Relaxed structures from a DFT study of the Si vacancy at the Si core of the basal 90° Shockley partial in SiC (P63mc)

They can include metastable forms and reference structures, such as a clean host or a free molecule. Learned potentials proposed many of the starting structures, and made any amorphous part.

The defect in the dipole's cell (C448Si447, charge +2), relaxed in r2SCAN:
895
Lattice="19.5304 -20.1947 -1.4829 17.7455 20.1947 1.5496 0 0 12.3107" pbc="T T T"
C 7.012 -2.974 -0.084
Si 5.332 -2.25 -0.098
C 19.071 -17.973 -0.006
Si 20.879 -17.347 -0.017
C 20.964 -15.453 0.002
C 15.654 -15.44 0.015
Si 17.437 -14.808 0.012
Si 22.762 -14.829 0.003
C 17.484 -12.914 0.024
C 22.806 -12.923 0.024
Si 15.722 -12.286 0.027
Si 21.034 -12.286 0.025
Si 26.384 -12.325 0.043
C 10.427 -10.416 0.03
C 15.732 -10.404 0.039
C 21.053 -10.387 0.039
C 26.398 -10.405 0.047
Si 13.962 -9.782 0.039
Si 19.275 -9.758 0.041
Si 24.621 -9.753 0.043
C 8.652 -7.945 0.006
C 29.982 -7.854 0.048
Si 10.425 -7.353 0.039
C 31.82 -5.334 0.038
Si 6.937 -4.846 -0.032
Si 28.234 -4.66 0.045
C 33.724 -2.816 0.021
C 28.285 -2.749 0.036
Si 31.955 -2.172 0.022
C 13.948 -7.902 0.052
C 19.263 -7.857 0.054
C 24.625 -7.831 0.05
Si 15.704 -7.259 0.058
Si 21.037 -7.224 0.054
Si 26.41 -7.195 0.055
C 10.419 -5.505 0.06
C 15.66 -5.373 0.075
C 20.996 -5.324 0.065
C 26.415 -5.268 0.06
Si 12.147 -4.818 0.08
Si 17.408 -4.725 0.074
Si 22.768 -4.68 0.068
C 12.093 -2.933 0.123
C 17.301 -2.83 0.089
C 22.676 -2.774 0.087
Si 15.497 -2.218 0.107
Si 20.831 -2.179 0.084
Si 26.477 -2.102 0.057
C 15.275 -0.333 0.133
C 20.615 -0.29 0.096
Si 18.785 0.334 0.1
Si 10.326 -2.407 0.153
Si 13.437 0.277 0.186
C 9.902 -0.574 0.448
C 8.311 -0.557 1.1
Si 7.893 -2.389 1.441
C 2.917 -0.316 1.429
Si 4.75 0.294 1.375
C 4.925 2.183 1.438
Si 6.769 2.764 1.44
Si 18.215 -17.337 1.535
C 23.643 -15.473 1.537
C 18.303 -15.446 1.547
Si 20.092 -14.814 1.544
Si 7.77 -7.342 1.538
C 7.784 -5.488 1.521
C 4.433 -2.87 1.453
Si 2.708 -2.211 1.463
C 34.829 -0.297 1.545
Si 36.652 0.332 1.535
C 6.811 4.672 1.495
C 12.209 9.764 1.55
Si 10.433 10.414 1.54
C 15.801 12.308 1.536
C 21.1 12.293 1.536
Si 17.585 12.934 1.533
Si 22.873 12.897 1.536
Si 12.248 12.953 1.532
C 17.643 14.827 1.517
C 22.91 14.772 1.514
Si 14.101 15.475 1.518
Si 19.434 15.457 1.509
C 19.546 17.354 1.482
Si 17.801 17.996 1.492
Si 14.799 -14.796 1.555
C 25.481 -12.951 1.576
C 14.839 -12.911 1.565
C 20.14 -12.913 1.56
Si 13.081 -12.277 1.565
Si 18.373 -12.284 1.564
Si 23.707 -12.299 1.567
C 13.085 -10.411 1.576
C 18.388 -10.393 1.577
C 23.726 -10.39 1.579
Si 11.313 -9.804 1.571
Si 16.613 -9.767 1.579
Si 21.947 -9.75 1.579
Si 27.293 -9.765 1.589
C 11.307 -7.944 1.578
C 16.598 -7.875 1.593
C 21.946 -7.837 1.59
C 27.305 -7.837 1.591
Si 13.06 -7.297 1.592
Si 18.363 -7.24 1.594
Si 23.729 -7.2 1.591
Si 29.098 -7.219 1.591
C 13.029 -5.424 1.614
C 18.316 -5.349 1.608
C 23.712 -5.281 1.598
C 29.126 -5.305 1.587
Si 9.548 -4.914 1.601
Si 14.763 -4.752 1.618
Si 20.076 -4.707 1.606
Si 30.942 -4.697 1.58
Si 25.506 -4.621 1.598
C 14.665 -2.859 1.644
C 19.969 -2.809 1.618
C 31.02 -2.789 1.57
C 25.493 -2.658 1.607
Si 18.149 -2.199 1.628
Si 34.656 -2.193 1.557
Si 23.607 -2.139 1.598
Si 29.241 -2.138 1.57
C 17.95 -0.312 1.64
C 23.412 -0.241 1.59
C 29.467 -0.24 1.559
Si 21.467 0.379 1.612
Si 31.301 0.37 1.556
C 10.51 2.082 1.645
C 15.946 2.202 1.633
C 31.517 2.249 1.563
C 21.258 2.254 1.605
C 26.376 2.427 1.575
Si 12.304 2.765 1.638
Si 17.702 2.845 1.616
Si 22.97 2.945 1.601
Si 33.309 2.869 1.557
Si 28.07 2.972 1.561
C 12.236 4.666 1.596
C 17.615 4.731 1.594
C 22.913 4.803 1.589
C 28.164 4.845 1.57
Si 8.62 5.278 1.559
Si 14.018 5.327 1.592
Si 19.373 5.38 1.588
Si 29.919 5.435 1.568
Si 24.664 5.456 1.585
C 8.631 7.21 1.552
C 13.992 7.233 1.572
C 19.338 7.269 1.572
C 24.64 7.319 1.576
C 29.945 7.307 1.577
Si 12.203 7.852 1.566
Si 17.555 7.885 1.57
Si 22.866 7.915 1.572
Si 28.176 7.922 1.576
C 17.55 9.775 1.554
C 22.856 9.781 1.559
Si 15.776 10.405 1.551
Si 21.087 10.41 1.553
Si 26.398 10.389 1.567
C 9.562 -3.085 1.664
Si 12.877 -2.261 1.671
Si 16.12 0.311 1.662
C 12.588 -0.379 1.751
Si 10.709 0.184 1.887
Si 7.489 0.207 2.75
C 5.613 -0.357 2.885
Si 6.937 -4.846 3.046
C 7.012 -2.974 2.994
Si 5.331 -2.25 2.98
Si 2.056 0.322 2.978
Si 28.568 0.455 3.029
C 7.678 2.104 2.969
C 2.22 2.213 2.998
Si 4.041 2.825 2.986
Si 5.92 5.327 3.035
Si 22.07 15.429 3.045
C 16.883 17.365 3.035
C 19.075 -17.972 3.07
Si 20.881 -17.346 3.06
C 20.965 -15.452 3.079
C 15.661 -15.434 3.092
Si 17.443 -14.804 3.088
Si 22.763 -14.829 3.08
C 17.486 -12.912 3.101
C 22.806 -12.922 3.101
Si 15.725 -12.282 3.103
Si 21.035 -12.285 3.101
Si 26.384 -12.325 3.122
C 10.428 -10.413 3.107
C 15.733 -10.401 3.115
C 21.054 -10.386 3.115
C 26.399 -10.406 3.125
Si 13.962 -9.78 3.116
Si 19.275 -9.757 3.118
Si 24.621 -9.753 3.12
C 8.652 -7.944 3.083
C 13.948 -7.901 3.129
C 19.265 -7.856 3.13
C 29.983 -7.856 3.135
C 24.626 -7.83 3.128
Si 10.425 -7.352 3.116
Si 15.704 -7.259 3.134
Si 21.039 -7.222 3.13
Si 26.41 -7.193 3.129
C 10.419 -5.505 3.138
C 21.002 -5.322 3.139
C 26.415 -5.263 3.134
C 31.823 -5.335 3.124
Si 17.407 -4.726 3.15
Si 22.776 -4.675 3.134
Si 28.23 -4.655 3.124
C 22.698 -2.764 3.131
C 33.73 -2.818 3.105
C 28.275 -2.734 3.116
Si 20.847 -2.181 3.145
Si 31.964 -2.18 3.105
C 32.162 -0.282 3.082
Si 33.993 0.343 3.086
Si 24.118 0.511 3.123
C 34.161 2.23 3.091
C 23.855 2.327 3.141
C 28.902 2.308 3.102
Si 9.541 2.687 3.136
Si 20.358 2.873 3.146
Si 30.683 2.902 3.094
Si 25.584 2.984 3.079
C 9.523 4.62 3.115
C 14.936 4.707 3.136
C 20.276 4.752 3.129
C 25.534 4.849 3.135
C 30.768 4.78 3.108
Si 11.317 5.288 3.127
Si 16.705 5.357 3.128
Si 22.022 5.414 3.128
Si 27.29 5.465 3.105
C 11.309 7.21 3.106
C 16.671 7.253 3.111
C 21.993 7.289 3.114
C 27.291 7.325 3.115
Si 9.528 7.851 3.092
Si 14.883 7.869 3.108
Si 20.215 7.9 3.109
Si 25.518 7.926 3.114
C 9.538 9.773 3.081
C 14.883 9.768 3.092
C 20.206 9.779 3.094
C 25.512 9.783 3.106
Si 13.106 10.403 3.087
Si 18.436 10.411 3.09
Si 23.738 10.4 3.096
C 13.13 12.317 3.075
C 18.457 12.305 3.074
C 23.742 12.269 3.08
Si 14.922 12.938 3.073
Si 20.234 12.927 3.071
C 14.976 14.837 3.06
C 20.288 14.814 3.051
Si 16.777 15.465 3.053
C 15.659 -5.374 3.152
Si 12.147 -4.818 3.157
C 12.092 -2.933 3.201
C 17.298 -2.832 3.164
Si 10.326 -2.407 3.23
Si 15.495 -2.219 3.183
Si 26.462 -2.082 3.16
C 15.271 -0.334 3.208
C 20.659 -0.29 3.15
Si 18.802 0.334 3.165
C 13.25 2.168 3.188
C 18.619 2.222 3.155
Si 15.021 2.817 3.167
C 26.721 -0.24 3.281
Si 13.435 0.277 3.262
C 9.902 -0.574 3.526
C 8.311 -0.557 4.178
C 4.433 -2.869 4.531
Si 7.893 -2.388 4.519
Si 2.707 -2.21 4.54
C 2.915 -0.315 4.507
Si 4.749 0.294 4.453
C 4.924 2.184 4.516
Si 6.769 2.764 4.518
Si 18.222 -17.334 4.612
C 23.643 -15.473 4.615
C 18.307 -15.443 4.624
Si 14.817 -14.781 4.634
Si 20.095 -14.812 4.621
C 14.844 -12.902 4.643
C 20.141 -12.912 4.637
Si 13.083 -12.272 4.644
Si 18.375 -12.282 4.641
Si 23.706 -12.299 4.645
Si 11.313 -9.803 4.649
Si 7.77 -7.341 4.616
C 7.784 -5.487 4.599
Si 34.664 -2.193 4.636
C 34.848 -0.296 4.618
C 29.452 -0.223 4.584
Si 36.662 0.332 4.611
Si 31.374 0.388 4.611
C 31.532 2.263 4.634
Si 33.329 2.878 4.63
Si 28.134 3.003 4.633
C 6.811 4.672 4.572
Si 8.62 5.278 4.636
Si 29.925 5.442 4.644
C 8.631 7.21 4.63
C 13.992 7.233 4.649
C 19.337 7.268 4.649
Si 12.203 7.852 4.643
Si 17.555 7.885 4.647
C 12.21 9.764 4.628
C 17.55 9.775 4.632
C 22.856 9.782 4.637
Si 10.434 10.413 4.622
Si 15.775 10.405 4.628
Si 21.087 10.41 4.631
Si 26.398 10.391 4.644
C 15.801 12.308 4.614
C 21.1 12.294 4.613
Si 17.585 12.934 4.61
Si 22.873 12.898 4.613
Si 12.249 12.952 4.615
C 17.643 14.827 4.594
C 22.91 14.772 4.592
Si 14.105 15.473 4.599
Si 19.434 15.457 4.586
C 19.546 17.354 4.559
Si 17.802 17.995 4.568
C 17.982 19.892 4.551
C 25.481 -12.95 4.654
C 13.085 -10.408 4.652
C 18.388 -10.392 4.654
C 23.725 -10.39 4.656
Si 16.614 -9.765 4.657
Si 21.945 -9.752 4.656
Si 27.292 -9.763 4.667
C 11.307 -7.943 4.656
C 16.598 -7.874 4.67
C 21.942 -7.842 4.667
C 27.303 -7.832 4.669
Si 13.06 -7.297 4.67
Si 18.363 -7.24 4.671
Si 23.722 -7.205 4.667
Si 29.094 -7.21 4.674
C 13.03 -5.424 4.692
C 18.316 -5.349 4.684
C 23.699 -5.292 4.672
C 29.116 -5.284 4.674
Si 9.548 -4.914 4.678
Si 14.764 -4.752 4.696
Si 20.077 -4.708 4.678
Si 30.938 -4.691 4.663
Si 25.486 -4.637 4.67
C 9.562 -3.085 4.742
C 14.666 -2.859 4.722
C 19.972 -2.81 4.68
C 31.006 -2.777 4.656
C 25.443 -2.701 4.671
Si 12.877 -2.261 4.749
Si 18.15 -2.2 4.697
Si 23.577 -2.149 4.669
Si 29.217 -2.131 4.652
C 17.952 -0.313 4.702
C 23.387 -0.246 4.675
Si 16.121 0.311 4.732
Si 21.474 0.372 4.686
C 10.51 2.082 4.722
C 15.946 2.202 4.707
C 21.263 2.249 4.685
C 26.392 2.395 4.701
Si 12.304 2.765 4.716
Si 17.702 2.844 4.69
Si 22.982 2.923 4.688
C 12.236 4.666 4.674
C 17.615 4.73 4.669
C 22.916 4.789 4.67
C 28.157 4.846 4.653
Si 14.018 5.327 4.67
Si 19.372 5.38 4.664
Si 24.658 5.457 4.661
C 24.638 7.319 4.655
C 29.942 7.309 4.655
Si 22.865 7.917 4.65
Si 28.174 7.927 4.652
C 12.587 -0.379 4.829
Si 26.425 0.595 4.789
Si 10.709 0.184 4.965
Si 7.489 0.207 5.827
C 5.612 -0.357 5.963
C 7.678 2.104 6.047
Si 20.881 -17.346 6.139
Si 6.937 -4.845 6.123
C 7.012 -2.974 6.072
Si 5.331 -2.249 6.057
C 32.199 -0.274 6.148
Si 2.056 0.322 6.057
C 2.22 2.213 6.077
Si 4.041 2.825 6.064
Si 5.92 5.327 6.113
Si 20.234 12.927 6.149
C 14.978 14.836 6.139
C 20.288 14.815 6.129
Si 22.07 15.43 6.123
Si 16.78 15.464 6.132
C 16.888 17.363 6.114
C 19.074 -17.971 6.15
C 20.965 -15.452 6.157
C 15.669 -15.429 6.17
Si 17.448 -14.801 6.167
Si 22.763 -14.829 6.158
C 17.489 -12.909 6.179
C 22.806 -12.922 6.179
Si 15.728 -12.277 6.183
Si 21.035 -12.286 6.179
Si 26.384 -12.324 6.199
C 10.427 -10.412 6.186
C 15.734 -10.399 6.194
C 21.052 -10.388 6.192
C 26.398 -10.404 6.203
Si 13.962 -9.78 6.195
Si 19.274 -9.758 6.196
Si 24.62 -9.753 6.198
C 8.652 -7.943 6.161
C 13.948 -7.901 6.207
C 19.261 -7.858 6.208
C 24.622 -7.83 6.206
C 29.981 -7.85 6.213
Si 10.425 -7.351 6.194
Si 15.705 -7.258 6.212
Si 21.034 -7.226 6.208
Si 26.406 -7.192 6.207
C 10.42 -5.504 6.216
C 15.66 -5.373 6.23
C 20.993 -5.327 6.216
C 26.4 -5.263 6.212
C 31.822 -5.334 6.201
Si 12.148 -4.817 6.235
Si 17.409 -4.725 6.227
Si 22.764 -4.685 6.209
Si 28.201 -4.626 6.205
C 17.303 -2.831 6.239
C 22.669 -2.779 6.202
C 33.733 -2.819 6.181
C 28.203 -2.656 6.199
Si 20.828 -2.182 6.217
Si 31.97 -2.174 6.183
Si 26.312 -2.103 6.242
C 20.618 -0.294 6.209
Si 18.789 0.332 6.232
Si 34.015 0.345 6.156
Si 29.058 0.564 6.151
C 18.611 2.221 6.228
C 34.172 2.234 6.167
C 23.863 2.293 6.232
C 28.955 2.367 6.192
Si 9.541 2.687 6.214
Si 15.02 2.817 6.243
Si 20.35 2.871 6.219
Si 30.758 2.947 6.184
Si 25.555 3.012 6.245
C 9.523 4.62 6.193
C 14.936 4.707 6.212
C 20.272 4.751 6.203
C 30.784 4.806 6.186
C 25.534 4.854 6.208
Si 11.317 5.288 6.205
Si 16.705 5.356 6.205
Si 22.018 5.41 6.202
Si 27.29 5.479 6.19
C 11.308 7.21 6.184
C 16.671 7.253 6.188
C 21.991 7.287 6.189
C 27.289 7.332 6.191
Si 9.527 7.851 6.17
Si 14.883 7.868 6.186
Si 20.213 7.899 6.186
Si 25.515 7.931 6.19
C 9.537 9.773 6.161
C 14.884 9.767 6.17
C 20.206 9.779 6.172
C 25.511 9.786 6.184
Si 13.107 10.403 6.166
Si 18.436 10.411 6.168
Si 23.737 10.402 6.174
C 13.132 12.316 6.155
C 18.457 12.305 6.152
C 23.741 12.271 6.157
Si 14.923 12.937 6.151
C 12.093 -2.933 6.279
Si 10.326 -2.407 6.308
Si 15.498 -2.219 6.259
C 15.275 -0.334 6.282
Si 13.437 0.277 6.339
Si 24.086 0.432 6.272
C 13.25 2.168 6.265
C 26.069 -0.193 6.38
C 9.902 -0.574 6.604
C 8.311 -0.557 7.255
Si 4.749 0.294 7.531
C 4.433 -2.869 7.609
Si 7.893 -2.388 7.597
Si 2.708 -2.21 7.619
C 2.915 -0.315 7.586
C 4.924 2.184 7.594
Si 6.769 2.764 7.596
C 19.547 17.354 7.637
Si 17.803 17.996 7.647
C 17.981 19.893 7.632
Si 18.219 -17.334 7.695
C 23.643 -15.473 7.693
C 18.306 -15.444 7.704
Si 14.816 -14.778 7.713
Si 20.094 -14.813 7.701
C 25.481 -12.95 7.731
C 14.846 -12.899 7.72
C 20.141 -12.913 7.716
Si 13.084 -12.273 7.725
Si 18.375 -12.283 7.721
Si 23.706 -12.299 7.723
C 13.086 -10.408 7.732
C 18.388 -10.393 7.733
C 23.724 -10.39 7.734
Si 11.313 -9.803 7.727
Si 16.614 -9.766 7.736
Si 21.943 -9.754 7.735
Si 27.292 -9.761 7.745
C 11.307 -7.943 7.734
C 16.597 -7.874 7.749
C 21.937 -7.846 7.745
C 27.3 -7.827 7.747
Si 7.77 -7.341 7.694
Si 13.06 -7.296 7.748
Si 18.362 -7.24 7.75
Si 23.715 -7.21 7.746
Si 29.089 -7.2 7.748
C 7.784 -5.487 7.677
C 29.106 -5.262 7.745
Si 30.936 -4.689 7.738
C 31.004 -2.782 7.727
Si 34.663 -2.192 7.716
Si 29.221 -2.109 7.72
C 23.222 -0.273 7.739
C 34.838 -0.294 7.706
C 29.621 -0.227 7.661
Si 36.658 0.334 7.694
Si 31.431 0.384 7.703
C 31.561 2.268 7.715
Si 33.345 2.883 7.713
C 6.81 4.672 7.65
C 17.613 4.73 7.746
C 22.908 4.787 7.741
C 28.164 4.872 7.725
Si 8.62 5.278 7.714
Si 14.018 5.327 7.747
Si 19.369 5.379 7.74
Si 24.648 5.464 7.74
Si 29.934 5.456 7.73
C 8.631 7.209 7.708
C 13.992 7.233 7.727
C 19.336 7.268 7.726
C 24.636 7.322 7.729
C 29.945 7.318 7.732
Si 12.203 7.852 7.721
Si 17.554 7.885 7.724
Si 22.862 7.919 7.725
Si 28.174 7.928 7.733
C 12.209 9.765 7.706
C 17.55 9.775 7.709
C 22.855 9.783 7.714
Si 10.433 10.416 7.7
Si 15.776 10.405 7.706
Si 21.086 10.411 7.708
Si 26.398 10.392 7.722
C 15.802 12.307 7.692
C 21.1 12.294 7.691
Si 17.585 12.934 7.688
Si 22.873 12.898 7.691
Si 12.249 12.953 7.692
C 17.644 14.827 7.673
C 22.909 14.772 7.67
Si 14.106 15.473 7.677
Si 19.435 15.457 7.664
C 13.031 -5.423 7.77
C 18.315 -5.349 7.763
C 23.683 -5.301 7.752
Si 9.548 -4.914 7.756
Si 14.765 -4.751 7.774
Si 20.075 -4.708 7.758
Si 25.463 -4.653 7.754
C 9.562 -3.085 7.819
C 14.669 -2.858 7.799
C 19.971 -2.809 7.763
C 25.381 -2.74 7.759
Si 12.879 -2.261 7.826
Si 18.149 -2.198 7.777
Si 23.516 -2.159 7.754
C 17.948 -0.312 7.78
Si 16.12 0.311 7.81
Si 21.414 0.359 7.751
C 10.51 2.082 7.8
C 15.943 2.202 7.785
C 21.24 2.244 7.756
C 26.406 2.416 7.784
Si 12.305 2.764 7.793
Si 17.698 2.843 7.766
Si 22.96 2.915 7.759
Si 28.141 3.039 7.752
C 12.236 4.666 7.752
C 12.59 -0.379 7.906
Si 10.71 0.184 8.042
Si 26.625 0.592 8.035
Si 7.489 0.207 8.905
C 5.613 -0.357 9.04
C 7.012 -2.974 9.149
Si 5.331 -2.249 9.135
Si 2.055 0.322 9.136
Si 28.77 0.552 9.126
C 7.679 2.104 9.124
Si 4.04 2.825 9.142
C 19.072 -17.972 9.23
Si 20.879 -17.346 9.218
C 20.964 -15.452 9.236
C 15.661 -15.436 9.248
Si 17.442 -14.806 9.246
Si 22.762 -14.829 9.236
C 8.652 -7.944 9.239
Si 6.937 -4.846 9.201
C 2.219 2.213 9.155
Si 5.92 5.327 9.191
Si 9.527 7.851 9.248
C 9.536 9.773 9.237
C 14.884 9.767 9.248
C 20.205 9.78 9.249
Si 13.107 10.403 9.243
Si 18.435 10.411 9.246
C 13.132 12.316 9.231
C 18.458 12.305 9.23
C 23.741 12.271 9.235
Si 14.924 12.937 9.229
Si 20.234 12.928 9.227
C 14.979 14.836 9.216
C 20.288 14.815 9.207
Si 22.071 15.43 9.201
Si 16.78 15.465 9.209
C 16.887 17.364 9.191
C 17.487 -12.912 9.257
C 22.806 -12.923 9.257
Si 15.726 -12.281 9.263
Si 21.034 -12.287 9.258
Si 26.384 -12.324 9.277
C 10.427 -10.414 9.263
C 15.734 -10.4 9.273
C 21.052 -10.389 9.271
C 26.398 -10.404 9.28
Si 13.962 -9.78 9.274
Si 19.273 -9.759 9.274
Si 24.62 -9.753 9.276
C 13.948 -7.901 9.285
C 19.261 -7.859 9.287
C 29.982 -7.852 9.282
C 24.621 -7.83 9.284
Si 10.425 -7.352 9.272
Si 15.705 -7.258 9.291
Si 21.033 -7.226 9.287
Si 26.405 -7.19 9.288
C 10.42 -5.505 9.293
C 15.661 -5.373 9.308
C 20.991 -5.327 9.297
C 26.392 -5.258 9.295
C 31.821 -5.334 9.275
Si 12.148 -4.817 9.313
Si 17.409 -4.724 9.306
Si 22.762 -4.686 9.297
Si 28.188 -4.609 9.278
C 17.304 -2.829 9.32
C 22.664 -2.779 9.308
C 33.729 -2.817 9.256
C 28.17 -2.617 9.264
Si 15.498 -2.218 9.339
Si 20.822 -2.179 9.308
Si 31.963 -2.174 9.261
Si 26.222 -2.088 9.318
C 20.599 -0.291 9.303
C 32.174 -0.276 9.261
Si 18.778 0.333 9.319
Si 33.999 0.346 9.253
Si 23.949 0.393 9.29
C 13.25 2.168 9.344
C 18.603 2.221 9.307
C 34.169 2.233 9.253
C 23.833 2.285 9.292
C 28.988 2.39 9.254
Si 9.542 2.687 9.292
Si 15.021 2.817 9.322
Si 20.34 2.871 9.294
Si 30.744 2.945 9.261
Si 25.528 3.02 9.294
C 9.523 4.62 9.271
C 14.936 4.707 9.291
C 20.268 4.752 9.28
C 30.793 4.81 9.261
C 25.522 4.861 9.279
Si 11.317 5.288 9.282
Si 16.705 5.356 9.283
Si 22.013 5.415 9.274
Si 27.286 5.473 9.275
C 11.308 7.21 9.262
C 16.671 7.253 9.266
C 21.989 7.291 9.264
C 27.288 7.329 9.271
Si 14.883 7.868 9.263
Si 20.212 7.901 9.262
Si 25.514 7.932 9.268
C 25.511 9.786 9.26
Si 23.737 10.402 9.251
C 12.094 -2.933 9.356
Si 10.327 -2.407 9.386
C 15.277 -0.333 9.363
C 25.685 -0.243 9.365
Si 13.438 0.277 9.417
C 9.903 -0.574 9.681
C 8.312 -0.557 10.333
Si 4.749 0.294 10.609
C 4.433 -2.87 10.687
Si 7.894 -2.388 10.674
Si 2.707 -2.21 10.696
C 2.915 -0.315 10.664
C 4.924 2.184 10.671
Si 6.769 2.764 10.674
C 6.81 4.672 10.728
C 22.91 14.772 10.748
Si 19.434 15.457 10.742
C 19.546 17.354 10.715
Si 17.802 17.996 10.725
C 17.979 19.893 10.712
Si 18.211 -17.338 10.772
C 23.643 -15.473 10.77
C 18.302 -15.447 10.782
Si 14.8 -14.795 10.788
Si 20.092 -14.814 10.779
C 25.481 -12.951 10.809
C 14.84 -12.91 10.797
C 20.14 -12.914 10.794
Si 13.081 -12.278 10.801
Si 18.373 -12.285 10.799
Si 23.706 -12.299 10.8
C 13.085 -10.411 10.808
C 18.388 -10.394 10.811
C 23.725 -10.39 10.812
Si 11.313 -9.804 10.805
Si 16.613 -9.767 10.814
Si 21.944 -9.753 10.812
Si 27.292 -9.763 10.822
C 11.307 -7.944 10.811
C 16.597 -7.875 10.828
C 21.939 -7.843 10.823
C 27.302 -7.832 10.823
Si 7.77 -7.342 10.772
Si 13.06 -7.297 10.826
Si 18.362 -7.24 10.828
Si 23.719 -7.207 10.825
Si 29.092 -7.208 10.816
C 7.784 -5.488 10.754
C 13.03 -5.423 10.848
C 18.316 -5.348 10.842
C 23.69 -5.296 10.836
C 29.112 -5.281 10.804
Si 9.548 -4.914 10.834
Si 20.076 -4.707 10.84
Si 30.932 -4.685 10.808
Si 25.474 -4.643 10.849
C 30.996 -2.773 10.791
Si 34.659 -2.192 10.792
Si 29.205 -2.099 10.791
C 34.835 -0.296 10.788
C 29.425 -0.2 10.753
Si 36.654 0.333 10.774
Si 31.302 0.384 10.784
C 21.234 2.251 10.835
C 31.533 2.261 10.797
C 26.382 2.394 10.812
Si 17.699 2.844 10.848
Si 22.95 2.936 10.814
Si 33.321 2.873 10.794
Si 28.136 2.983 10.807
C 12.236 4.666 10.829
C 17.614 4.73 10.826
C 22.903 4.8 10.812
C 28.155 4.839 10.805
Si 8.62 5.278 10.792
Si 14.019 5.327 10.825
Si 19.371 5.38 10.819
Si 29.924 5.438 10.805
Si 24.646 5.469 10.817
C 8.631 7.209 10.785
C 13.992 7.233 10.805
C 19.337 7.268 10.804
C 24.634 7.328 10.805
C 29.942 7.308 10.81
Si 12.203 7.852 10.799
Si 17.555 7.885 10.803
Si 22.862 7.92 10.802
Si 28.174 7.926 10.811
C 12.209 9.764 10.783
C 17.55 9.775 10.787
C 22.854 9.784 10.791
Si 10.433 10.416 10.774
Si 15.776 10.405 10.784
Si 21.086 10.412 10.786
Si 26.398 10.391 10.8
C 15.802 12.307 10.77
C 21.1 12.295 10.769
Si 17.585 12.934 10.766
Si 22.873 12.898 10.769
Si 12.249 12.954 10.768
C 17.644 14.827 10.75
Si 14.104 15.474 10.753
Si 14.764 -4.751 10.852
C 9.562 -3.085 10.897
C 14.668 -2.858 10.877
C 19.971 -2.807 10.852
C 25.407 -2.716 10.886
Si 12.878 -2.26 10.904
Si 18.149 -2.197 10.861
Si 23.529 -2.147 10.86
C 17.95 -0.31 10.87
C 23.197 -0.261 10.853
Si 16.12 0.311 10.893
Si 21.395 0.367 10.854
Si 26.171 0.593 10.911
C 10.511 2.082 10.878
C 15.944 2.202 10.865
Si 12.305 2.764 10.871
C 12.59 -0.379 10.984
Si 10.71 0.184 11.12
Si 7.489 0.207 11.982
C 5.613 -0.357 12.118
C 26.889 -0.287 12.233
Si 2.055 0.322 12.213
C 7.679 2.104 12.202
C 2.219 2.213 12.233
Si 4.041 2.825 12.219
C 32.135 -0.276 12.324
Si 33.972 0.343 12.322
Si 23.993 0.534 12.324
C 34.158 2.229 12.33
C 28.917 2.306 12.341
Si 30.69 2.903 12.337
C 9.523 4.62 12.348
C 30.771 4.781 12.34
C 25.524 4.864 12.341
Si 5.92 5.327 12.269
C 11.308 7.21 12.339
C 16.671 7.253 12.344
C 21.991 7.291 12.344
C 27.29 7.326 12.347
Si 9.527 7.851 12.325
Si 14.883 7.868 12.341
Si 20.214 7.9 12.341
Si 25.517 7.927 12.345
C 9.537 9.773 12.313
C 14.884 9.767 12.325
C 20.206 9.779 12.327
C 25.511 9.784 12.339
Si 13.107 10.403 12.32
Si 18.436 10.411 12.324
Si 23.738 10.4 12.329
C 13.132 12.316 12.307
C 18.457 12.305 12.307
C 23.741 12.27 12.313
Si 14.923 12.938 12.306
Si 20.234 12.927 12.305
C 14.977 14.837 12.293
C 20.288 14.815 12.285
Si 22.07 15.429 12.278
Si 16.779 15.465 12.286
C 16.885 17.364 12.269
Si 28.637 0.449 12.362
C 13.25 2.168 12.422
C 18.61 2.223 12.39
C 23.823 2.353 12.359
Si 9.542 2.687 12.369
Si 15.021 2.817 12.401
Si 20.348 2.876 12.376
Si 25.568 3.006 12.405
C 14.936 4.707 12.369
C 20.272 4.754 12.362
Si 11.317 5.288 12.36
Si 16.706 5.357 12.362
Si 22.018 5.416 12.355
Si 27.288 5.465 12.35
C 17.98 19.892 13.789
